Relaxed point defects in Er5Pd2Au (P4/ncc)

Each is one defect in a periodic cell, named by the atoms that it adds and removes. Nearby atoms may have rearranged, and its site needn't be the most stable one. Unless it was free, the lattice is the bulk crystal's, which may come from another functional.

One interstitial H atom (Au4Er20HPd8, net moment 2.3 μB), relaxed in r2SCAN with the lattice free:
33
Lattice="7.5948 0 0 0 7.5948 0 0 0 13.2395" pbc="T T T"
Au 5.694 5.692 0.026
Er 6.767 0.529 1.411
Er 4.621 3.261 1.411
Er 0.53 4.602 1.388
Er 3.263 6.783 1.388
Er 1.897 1.895 2.883
Pd 4.656 0.867 3.31
Pd 6.732 2.923 3.31
Pd 2.932 4.668 3.29
Pd 0.861 6.717 3.29
Er 5.694 5.692 3.737
Er 7.051 0.804 5.234
Er 4.337 2.985 5.234
Er 0.828 4.331 5.193
Er 2.965 7.053 5.193
Au 1.897 1.895 6.579
H 5.694 1.895 6.614
Au 5.694 5.692 6.649
Er 4.603 0.537 7.994
Er 6.785 3.252 7.994
Er 3.258 4.624 8.035
Er 0.535 6.761 8.035
Er 1.897 1.895 9.491
Pd 6.722 0.857 9.918
Pd 4.666 2.933 9.918
Pd 0.872 4.657 9.938
Pd 2.921 6.728 9.938
Er 5.694 5.692 10.345
Er 4.328 0.822 11.817
Er 7.06 2.968 11.817
Er 2.987 4.326 11.841
Er 0.806 7.059 11.841
Au 1.897 1.895 13.202
